Relaxed structures: P-1 HfZrO4(001) [baddeleyite (001)] on I-43d Bi4Ge3O12(100)

4 cells of HfZrO4(001) on 1 of Bi4Ge3O12(100), with [010] along [001]; the film is strained by +2.3% and +0.8% in the plane and −1.6% along its normal. The learned potential PET-MAD placed the film on the substrate, for up to three pairs of terminations. DFT then relaxed up to 6 Å on each side of the interface, with the rest of the substrate held and the rest of the film rigid, and the same atoms of each slab alone.

The strained slab of P-1 HfZrO4(001) [baddeleyite (001)] alone (32 Hf, 128 O and 32 Zr atoms), relaxed in r2SCAN+rVV10:
192
Lattice="10.468 0 0 0 10.468 0 0 0 33.6" pbc="T T F"
O 4.865 4.44 6.73
O 10.1 4.44 6.73
O 4.866 9.674 6.73
O 10.099 9.674 6.73
O 2.189 2.11 7.12
O 7.423 2.111 7.12
O 2.189 7.345 7.12
O 7.423 7.345 7.12
Zr 0.911 0.468 7.605
Zr 6.145 0.468 7.605
Zr 0.911 5.702 7.605
Zr 6.145 5.702 7.605
Hf 3.608 3.281 7.893
Hf 8.842 3.281 7.893
Hf 3.608 8.515 7.894
Hf 8.842 8.515 7.893
O 4.802 1.716 8.318
O 10.036 1.716 8.318
O 4.802 6.949 8.318
O 10.036 6.949 8.318
O 2.495 4.899 8.759
O 7.729 4.899 8.759
O 2.495 10.133 8.759
O 7.729 10.133 8.759
O 5.181 4.567 9.267
O 10.415 4.567 9.267
O 5.181 9.801 9.267
O 10.415 9.801 9.267
O 2.925 2.58 9.847
O 8.159 2.58 9.847
O 2.925 7.814 9.847
O 8.159 7.814 9.847
Hf 4.026 0.835 10.159
Hf 9.26 0.835 10.159
Hf 4.026 6.069 10.159
Hf 9.26 6.069 10.159
Zr 1.408 3.769 10.546
Zr 6.642 3.769 10.545
Zr 1.408 9.003 10.546
Zr 6.642 9.003 10.546
O 0.294 2.047 10.85
O 5.528 2.047 10.85
O 0.294 7.281 10.85
O 5.528 7.281 10.85
O 2.512 0.16 11.484
O 7.746 0.16 11.484
O 2.512 5.394 11.484
O 7.746 5.394 11.484
O 5.029 4.95 11.784
O 10.263 4.95 11.784
O 5.029 10.184 11.784
O 10.263 10.184 11.784
O 1.995 3.093 12.509
O 7.229 3.093 12.509
O 1.995 8.327 12.509
O 7.229 8.327 12.509
Zr 0.941 1.304 12.73
Zr 6.175 1.304 12.73
Zr 0.941 6.538 12.73
Zr 6.175 6.538 12.73
Hf 3.57 4.263 13.163
Hf 8.804 4.263 13.163
Hf 3.57 9.497 13.163
Hf 8.804 9.497 13.163
O 4.597 2.474 13.386
O 9.831 2.474 13.386
O 4.597 7.709 13.386
O 9.831 7.709 13.386
O 2.44 0.612 14.134
O 7.674 0.612 14.134
O 2.44 5.846 14.134
O 7.674 5.846 14.134
O 5.115 0.143 14.325
O 10.349 0.143 14.325
O 5.115 5.377 14.325
O 10.349 5.377 14.325
O 2.958 3.514 15.07
O 8.192 3.514 15.07
O 2.958 8.748 15.07
O 8.192 8.748 15.07
Hf 3.986 1.726 15.294
Hf 9.22 1.726 15.294
Hf 3.986 6.959 15.294
Hf 9.22 6.959 15.294
Zr 1.381 4.681 15.728
Zr 6.615 4.681 15.728
Zr 1.381 9.915 15.728
Zr 6.615 9.915 15.728
O 0.325 2.895 15.95
O 5.559 2.895 15.95
O 0.325 8.129 15.95
O 5.559 8.129 15.95
O 2.513 1.063 16.703
O 7.747 1.063 16.703
O 2.513 6.297 16.703
O 7.747 6.297 16.703
O 5.036 0.57 16.898
O 10.27 0.57 16.898
O 5.036 5.804 16.898
O 10.27 5.804 16.898
O 1.984 3.975 17.65
O 7.218 3.975 17.65
O 1.984 9.209 17.65
O 7.218 9.209 17.65
Zr 0.93 2.186 17.871
Zr 6.164 2.186 17.871
Zr 0.93 7.42 17.871
Zr 6.164 7.42 17.871
Hf 3.559 5.145 18.304
Hf 8.793 5.145 18.304
Hf 3.559 10.379 18.304
Hf 8.793 10.379 18.304
O 4.586 3.357 18.527
O 9.82 3.357 18.527
O 4.586 8.59 18.527
O 9.82 8.59 18.527
O 2.429 1.494 19.276
O 7.663 1.494 19.276
O 2.429 6.728 19.276
O 7.663 6.728 19.276
O 5.103 1.025 19.466
O 10.337 1.025 19.466
O 5.103 6.259 19.466
O 10.337 6.259 19.466
O 2.947 4.396 20.211
O 8.181 4.396 20.211
O 2.947 9.63 20.211
O 8.181 9.63 20.211
Hf 3.974 2.607 20.435
Hf 9.208 2.607 20.435
Hf 3.974 7.841 20.435
Hf 9.208 7.841 20.435
Zr 1.37 0.329 20.87
Zr 6.604 0.329 20.87
Zr 1.37 5.563 20.87
Zr 6.604 5.563 20.87
O 0.314 3.777 21.092
O 5.548 3.777 21.092
O 0.314 9.011 21.092
O 5.548 9.011 21.092
O 2.515 1.915 21.811
O 7.749 1.915 21.811
O 2.515 7.149 21.811
O 7.749 7.149 21.811
O 5.033 1.48 22.119
O 10.267 1.48 22.119
O 5.033 6.714 22.119
O 10.267 6.714 22.119
O 2.025 4.821 22.744
O 7.259 4.821 22.744
O 2.025 10.055 22.744
O 7.259 10.055 22.744
Zr 0.898 3.102 23.058
Zr 6.132 3.102 23.058
Zr 0.898 8.336 23.058
Zr 6.132 8.336 23.058
Hf 3.515 0.805 23.443
Hf 8.749 0.805 23.443
Hf 3.515 6.039 23.443
Hf 8.749 6.039 23.443
O 4.636 4.3 23.773
O 9.87 4.3 23.773
O 4.636 9.534 23.773
O 9.87 9.534 23.773
O 2.365 2.308 24.331
O 7.599 2.308 24.331
O 2.365 7.542 24.331
O 7.599 7.542 24.331
O 5.046 1.972 24.851
O 10.28 1.972 24.851
O 5.046 7.206 24.851
O 10.28 7.206 24.851
O 2.733 5.148 25.275
O 7.967 5.148 25.275
O 2.733 10.382 25.275
O 7.967 10.382 25.275
Hf 3.931 3.587 25.717
Hf 9.165 3.587 25.717
Hf 3.931 8.82 25.717
Hf 9.165 8.82 25.717
Zr 1.387 1.157 25.994
Zr 6.62 1.157 25.994
Zr 1.387 6.391 25.994
Zr 6.62 6.391 25.994
O 0.107 4.771 26.509
O 5.341 4.771 26.509
O 0.107 10.004 26.509
O 5.341 10.004 26.509
O 2.667 2.423 26.875
O 7.901 2.423 26.875
O 2.667 7.657 26.875
O 7.901 7.657 26.875

The interface (28 Bi, 21 Ge, 32 Hf, 212 O and 32 Zr atoms), relaxed in r2SCAN+rVV10:
325
Lattice="10.468 0 0 0 10.468 0 0 0 53.76" pbc="T T F"
O 9.669 2.538 6.511
Ge 9.348 2.388 8.101
O 3.256 8.94 8.657
O 8.295 1.269 8.896
O 1.528 1.192 9.096
Bi 9.123 9.409 9.136
Bi 6.042 0.765 9.152
O 10.043 3.359 9.402
O 5.936 2.961 9.479
Ge 2.521 10.261 9.531
O 7.115 9.294 9.57
O 9.264 7.376 9.787
O 4.109 5.184 9.866
Bi 1.587 3.169 10.074
O 1.283 5.752 10.129
Bi 3.125 7.117 10.143
O 3.936 0.549 10.349
O 1.407 9.272 10.496
Ge 5.176 4.006 10.612
Ge 10.341 6.527 10.833
O 9.271 10.016 11.178
O 6.51 0.928 11.267
O 6.502 4.785 11.534
Bi 8.541 3.481 11.633
Bi 7.015 6.954 11.644
O 9.123 5.561 11.674
O 4.261 3.139 11.893
Ge 7.817 0.037 12.045
O 0.398 3.256 11.986
O 4.772 7.237 11.987
O 0.577 7.413 12.203
Bi 4.319 0.967 12.437
O 2.165 1.359 12.512
Bi 0.817 9.573 12.524
O 2.978 9.214 12.768
O 7.204 9.113 12.924
O 8.497 1.341 13.015
Ge 1.306 2.617 13.374
Ge 3.906 7.881 13.385
O 8.594 3.926 13.772
O 7.108 6.542 13.772
O 2.214 3.925 14.112
O 3.02 6.543 14.112
Bi 4.357 4.357 14.247
Bi 0.877 6.111 14.247
O 0.403 1.874 14.678
O 4.491 2.214 14.678
Ge 7.851 5.234 14.678
O 0.743 8.254 14.678
O 4.831 8.594 14.678
Bi 8.728 1.74 15.109
Bi 6.974 8.728 15.109
O 6.542 0.403 15.244
O 9.16 10.065 15.244
O 6.543 4.491 15.584
O 9.159 5.976 15.584
Ge 5.234 1.308 15.987
Ge 0 9.159 15.987
O 3.925 4.491 16.389
O 1.309 5.976 16.389
O 3.926 0.403 16.729
O 1.308 10.065 16.729
Bi 1.74 1.74 16.864
Bi 3.494 8.728 16.864
O 10.065 1.874 17.295
O 5.976 2.214 17.295
Ge 2.617 5.234 17.295
O 9.725 8.254 17.295
O 5.637 8.594 17.295
Bi 6.111 4.357 17.726
Bi 9.591 6.111 17.726
O 8.254 3.925 17.861
O 7.448 6.543 17.861
O 1.874 3.926 18.201
O 3.36 6.542 18.201
Ge 9.159 2.617 18.604
Ge 6.543 7.851 18.604
O 1.874 1.308 19.006
O 3.36 9.16 19.006
O 8.254 1.309 19.346
O 7.448 9.159 19.346
Bi 6.111 0.877 19.481
Bi 9.591 9.591 19.481
Ge 2.617 0 19.912
O 5.976 3.02 19.912
O 10.065 3.36 19.912
O 5.637 7.108 19.912
O 9.725 7.448 19.912
Bi 1.74 3.494 20.343
Bi 3.494 6.974 20.343
O 3.926 4.831 20.478
O 1.308 5.637 20.478
O 1.269 9.804 20.815
O 3.835 0.821 20.868
Ge 5.248 3.919 21.219
Ge 0.007 6.556 21.236
O 6.492 0.746 21.553
O 9.184 9.742 21.623
O 6.587 4.822 21.86
O 9.235 5.626 22.019
Bi 6.912 6.999 22.106
Bi 8.829 3.472 22.207
O 4.792 7.108 22.485
O 0.79 7.459 22.539
Ge 7.811 10.451 22.469
O 4.551 3.025 22.564
Bi 4.378 0.901 22.916
O 0.486 3.26 22.865
O 3.03 9.141 22.852
Bi 0.882 9.6 22.924
O 6.868 9.158 23.199
O 8.401 1.379 23.336
O 2.3 1.26 23.556
Ge 3.951 7.977 23.787
Ge 1.56 2.718 24.18
O 6.597 6.209 24.184
O 8.658 4.062 24.355
O 2.617 4.076 24.491
Bi 0.972 5.88 24.646
O 3.241 6.533 24.552
O 9.208 6.866 24.647
Bi 4.649 4.857 24.705
O 9.142 9.702 24.897
Ge 8.024 5.586 24.97
O 4.631 8.897 25.061
Bi 6.504 9.779 25.454
Bi 8.893 1.929 25.578
O 0.998 7.889 25.558
Ge 9.697 8.28 25.644
O 0.812 2.571 25.766
O 6.717 2.065 25.953
O 7.012 8.087 26.548
O 7.786 5.39 26.649
O 4.98 5.486 26.82
O 0.295 5.562 26.807
O 5.246 0.259 27.104
O 10.425 0.556 27.071
O 3.098 2.918 27.443
O 9.672 8.124 27.39
O 2.961 8.155 27.611
O 8.559 2.883 27.654
Hf 1.328 1.943 27.795
Hf 6.373 6.722 27.778
Hf 6.499 1.77 27.894
Hf 1.233 7.197 27.867
Zr 9.314 4.672 28.171
Zr 3.999 4.401 28.348
Zr 4.059 9.634 28.315
O 7.721 0.273 28.473
Zr 9.587 9.91 28.473
O 2.458 0.435 28.579
O 2.429 5.654 28.583
O 7.795 5.902 28.893
O 5.768 3.323 29.086
O 0.573 3.413 29.056
O 5.71 8.423 29.123
O 0.688 8.654 29.342
O 5.271 5.933 29.513
O 0.066 6.121 29.467
O 5.36 0.797 29.58
O 0.147 0.881 29.616
O 3.386 3.781 30.241
O 8.691 3.874 30.177
O 8.653 9.002 30.201
O 3.484 9.103 30.304
Zr 1.624 4.946 30.434
Zr 6.928 4.953 30.524
Zr 6.886 10.105 30.455
Zr 1.72 10.173 30.544
Hf 4.646 2.265 30.899
Hf 9.826 2.349 30.866
Hf 4.625 7.489 30.86
Hf 9.871 7.523 30.918
O 8.107 1.208 31.114
O 2.862 6.457 31.148
O 2.915 1.237 31.188
O 8.155 6.419 31.274
O 0.97 3.41 31.814
O 6.233 3.39 31.84
O 6.227 8.623 31.821
O 0.995 8.639 31.899
O 0.56 0.734 32.114
O 5.789 0.723 32.101
O 0.529 5.967 32.069
O 5.764 5.973 32.08
O 3.912 2.894 32.828
O 9.146 2.894 32.828
O 3.912 8.128 32.828
O 9.146 8.128 32.828
Hf 2.124 1.867 33.052
Hf 7.358 1.867 33.052
Hf 2.124 7.101 33.052
Hf 7.358 7.101 33.052
Zr 5.079 4.471 33.487
Zr 10.313 4.471 33.487
Zr 5.079 9.705 33.487
Zr 10.313 9.705 33.487
O 3.293 0.293 33.709
O 8.527 0.293 33.709
O 3.293 5.527 33.709
O 8.527 5.527 33.709
O 1.461 3.339 34.461
O 6.695 3.339 34.461
O 1.461 8.573 34.461
O 6.695 8.573 34.461
O 0.968 0.817 34.657
O 6.202 0.817 34.657
O 0.968 6.051 34.657
O 6.202 6.051 34.657
O 4.373 3.869 35.408
O 9.607 3.869 35.408
O 4.373 9.103 35.408
O 9.607 9.103 35.408
Zr 2.584 4.923 35.63
Zr 7.818 4.923 35.63
Zr 2.584 10.156 35.63
Zr 7.818 10.156 35.63
Hf 0.309 2.294 36.062
Hf 5.543 2.294 36.062
Hf 0.309 7.528 36.062
Hf 5.543 7.528 36.062
O 3.755 1.267 36.285
O 8.989 1.267 36.285
O 3.755 6.501 36.285
O 8.989 6.501 36.285
O 1.892 3.423 37.034
O 7.126 3.423 37.034
O 1.892 8.657 37.034
O 7.126 8.657 37.034
O 1.423 0.749 37.225
O 6.657 0.749 37.225
O 1.423 5.983 37.225
O 6.657 5.983 37.225
O 4.794 2.905 37.969
O 10.028 2.905 37.969
O 4.794 8.139 37.969
O 10.028 8.139 37.969
Hf 3.006 1.878 38.194
Hf 8.239 1.878 38.194
Hf 3.006 7.112 38.194
Hf 8.239 7.112 38.194
Zr 0.727 4.483 38.628
Zr 5.961 4.483 38.628
Zr 0.727 9.717 38.628
Zr 5.961 9.717 38.628
O 4.175 0.305 38.85
O 9.409 0.305 38.85
O 4.175 5.539 38.85
O 9.409 5.539 38.85
O 2.343 3.35 39.603
O 7.577 3.35 39.603
O 2.343 8.585 39.603
O 7.577 8.585 39.603
O 1.85 0.828 39.798
O 7.084 0.828 39.798
O 1.85 6.062 39.798
O 7.084 6.062 39.798
O 0.021 3.88 40.55
O 5.255 3.88 40.55
O 0.021 9.114 40.55
O 5.255 9.114 40.55
Zr 3.466 4.934 40.771
Zr 8.7 4.934 40.771
Zr 3.466 10.168 40.771
Zr 8.7 10.168 40.771
Hf 1.191 2.305 41.204
Hf 6.425 2.305 41.204
Hf 1.191 7.539 41.204
Hf 6.425 7.539 41.204
O 4.637 1.278 41.427
O 9.871 1.278 41.427
O 4.637 6.512 41.427
O 9.871 6.512 41.427
O 2.75 3.455 42.135
O 7.984 3.455 42.135
O 2.75 8.689 42.135
O 7.984 8.689 42.135
O 2.324 0.789 42.448
O 7.558 0.789 42.448
O 2.324 6.023 42.448
O 7.558 6.023 42.448
O 0.405 2.984 43.062
O 5.639 2.984 43.062
O 0.405 8.218 43.062
O 5.639 8.218 43.062
Hf 3.929 1.874 43.381
Hf 9.163 1.874 43.381
Hf 3.929 7.108 43.381
Hf 9.163 7.108 43.381
Zr 1.612 4.48 43.764
Zr 6.846 4.48 43.764
Zr 1.612 9.714 43.764
Zr 6.846 9.714 43.764
O 5.127 0.396 44.11
O 10.361 0.396 44.11
O 5.127 5.63 44.11
O 10.361 5.63 44.11
O 3.122 3.318 44.65
O 8.356 3.318 44.65
O 3.122 8.552 44.65
O 8.356 8.552 44.65
O 2.829 0.816 45.196
O 8.063 0.816 45.196
O 2.829 6.05 45.196
O 8.063 6.05 45.196
O 0.743 3.702 45.608
O 5.977 3.702 45.608
O 0.743 8.936 45.608
O 5.977 8.936 45.608
Zr 4.445 4.937 46.099
Zr 9.679 4.937 46.099
Zr 4.445 10.171 46.099
Zr 9.679 10.171 46.099
Hf 2.011 2.375 46.3
Hf 7.245 2.375 46.3
Hf 2.011 7.609 46.3
Hf 7.245 7.609 46.3
O 0.435 1.101 46.862
O 5.669 1.101 46.862
O 0.435 6.335 46.862
O 5.669 6.335 46.862
O 3.269 3.627 47.21
O 8.503 3.627 47.21
O 3.269 8.861 47.21
O 8.503 8.861 47.21

The strained slab of P-1 HfZrO4(001) [baddeleyite (001)] alone (32 Hf, 128 O and 32 Zr atoms), relaxed in r2SCAN+rVV10:
192
Lattice="10.468 0 0 0 10.468 0 0 0 33.6" pbc="T T F"
O 0.039 0.518 6.718
O 5.272 0.516 6.719
O 0.038 5.75 6.718
O 5.273 5.752 6.719
O 2.891 3.04 7.107
O 8.123 3.04 7.106
O 2.889 8.274 7.106
O 8.124 8.274 7.106
Hf 1.287 1.763 7.635
Hf 6.519 1.762 7.635
Hf 1.286 6.996 7.635
Hf 6.521 6.997 7.635
Zr 4.104 4.454 7.845
Zr 9.336 4.452 7.845
Zr 4.103 9.686 7.845
Zr 9.338 9.688 7.845
O 2.554 0.436 8.314
O 7.788 0.436 8.314
O 2.554 5.67 8.313
O 7.788 5.67 8.314
O 0.488 3.337 8.751
O 5.722 3.337 8.751
O 0.488 8.571 8.75
O 5.722 8.571 8.751
O 0.181 0.833 9.27
O 5.415 0.833 9.27
O 0.182 6.067 9.27
O 5.415 6.066 9.27
O 3.426 3.773 9.842
O 8.66 3.772 9.842
O 3.426 9.006 9.842
O 8.66 9.007 9.842
Zr 1.694 4.896 10.165
Zr 6.928 4.896 10.165
Zr 1.694 10.129 10.165
Zr 6.928 10.13 10.165
Hf 4.612 2.273 10.55
Hf 9.846 2.273 10.55
Hf 4.612 7.507 10.55
Hf 9.846 7.507 10.55
O 2.9 1.173 10.857
O 8.134 1.173 10.857
O 2.9 6.407 10.857
O 8.134 6.407 10.857
O 0.99 3.359 11.485
O 6.224 3.36 11.485
O 0.99 8.594 11.485
O 6.224 8.593 11.485
O 0.555 0.692 11.786
O 5.789 0.692 11.786
O 0.555 5.926 11.786
O 5.789 5.926 11.786
O 3.909 2.868 12.499
O 9.143 2.868 12.499
O 3.909 8.102 12.499
O 9.143 8.102 12.499
Hf 2.12 1.841 12.723
Hf 7.354 1.841 12.723
Hf 2.12 7.075 12.723
Hf 7.354 7.075 12.723
Zr 5.075 4.445 13.158
Zr 10.309 4.445 13.158
Zr 5.075 9.679 13.158
Zr 10.309 9.679 13.158
O 3.29 0.268 13.38
O 8.524 0.268 13.38
O 3.29 5.502 13.38
O 8.524 5.502 13.38
O 1.458 3.313 14.133
O 6.692 3.313 14.133
O 1.458 8.547 14.133
O 6.692 8.547 14.133
O 0.965 0.791 14.328
O 6.199 0.791 14.328
O 0.965 6.025 14.328
O 6.199 6.025 14.328
O 4.37 3.843 15.08
O 9.604 3.843 15.08
O 4.37 9.077 15.08
O 9.604 9.077 15.08
Zr 2.581 4.897 15.301
Zr 7.815 4.897 15.301
Zr 2.581 10.131 15.301
Zr 7.815 10.131 15.301
Hf 0.306 2.268 15.734
Hf 5.54 2.268 15.734
Hf 0.306 7.502 15.734
Hf 5.54 7.502 15.734
O 3.751 1.241 15.957
O 8.985 1.241 15.957
O 3.751 6.475 15.957
O 8.985 6.475 15.957
O 1.889 3.397 16.705
O 7.123 3.397 16.705
O 1.889 8.631 16.705
O 7.123 8.631 16.705
O 1.42 0.723 16.896
O 6.654 0.723 16.896
O 1.42 5.957 16.896
O 6.654 5.957 16.896
O 4.791 2.88 17.64
O 10.025 2.88 17.64
O 4.791 8.114 17.64
O 10.025 8.114 17.64
Hf 3.002 1.852 17.865
Hf 8.236 1.852 17.865
Hf 3.002 7.086 17.865
Hf 8.236 7.086 17.865
Zr 0.724 4.457 18.299
Zr 5.957 4.457 18.299
Zr 0.724 9.691 18.299
Zr 5.957 9.691 18.299
O 4.172 0.279 18.521
O 9.406 0.279 18.521
O 4.172 5.513 18.521
O 9.406 5.513 18.521
O 2.34 3.325 19.274
O 7.574 3.325 19.274
O 2.34 8.559 19.274
O 7.574 8.559 19.274
O 1.847 0.802 19.469
O 7.08 0.802 19.469
O 1.847 6.036 19.469
O 7.08 6.036 19.469
O 0.018 3.854 20.221
O 5.252 3.854 20.221
O 0.018 9.088 20.221
O 5.252 9.088 20.221
Zr 3.463 4.908 20.442
Zr 8.697 4.908 20.442
Zr 3.463 10.142 20.442
Zr 8.697 10.142 20.442
Hf 1.188 2.279 20.875
Hf 6.422 2.279 20.875
Hf 1.188 7.513 20.875
Hf 6.422 7.513 20.875
O 4.633 1.252 21.098
O 9.867 1.252 21.098
O 4.633 6.486 21.098
O 9.867 6.486 21.098
O 2.747 3.429 21.806
O 7.981 3.429 21.806
O 2.747 8.664 21.806
O 7.981 8.664 21.806
O 2.321 0.763 22.119
O 7.555 0.763 22.119
O 2.321 5.997 22.119
O 7.555 5.997 22.119
O 0.402 2.958 22.733
O 5.636 2.958 22.733
O 0.402 8.192 22.733
O 5.636 8.192 22.733
Hf 3.926 1.848 23.053
Hf 9.16 1.848 23.053
Hf 3.926 7.082 23.053
Hf 9.16 7.082 23.053
Zr 1.609 4.454 23.435
Zr 6.843 4.454 23.435
Zr 1.609 9.688 23.435
Zr 6.843 9.688 23.435
O 5.124 0.37 23.781
O 10.358 0.37 23.781
O 5.124 5.604 23.781
O 10.358 5.604 23.781
O 3.118 3.292 24.321
O 8.352 3.292 24.321
O 3.118 8.527 24.321
O 8.352 8.527 24.321
O 2.826 0.79 24.867
O 8.06 0.79 24.867
O 2.826 6.024 24.867
O 8.06 6.024 24.867
O 0.74 3.676 25.279
O 5.974 3.676 25.279
O 0.74 8.91 25.279
O 5.974 8.91 25.279
Zr 4.442 4.911 25.77
Zr 9.676 4.911 25.77
Zr 4.442 10.145 25.77
Zr 9.676 10.145 25.77
Hf 2.008 2.349 25.971
Hf 7.242 2.349 25.971
Hf 2.008 7.583 25.971
Hf 7.242 7.583 25.971
O 0.432 1.075 26.533
O 5.666 1.075 26.533
O 0.432 6.309 26.533
O 5.666 6.309 26.533
O 3.266 3.601 26.881
O 8.5 3.601 26.881
O 3.266 8.835 26.881
O 8.5 8.835 26.881
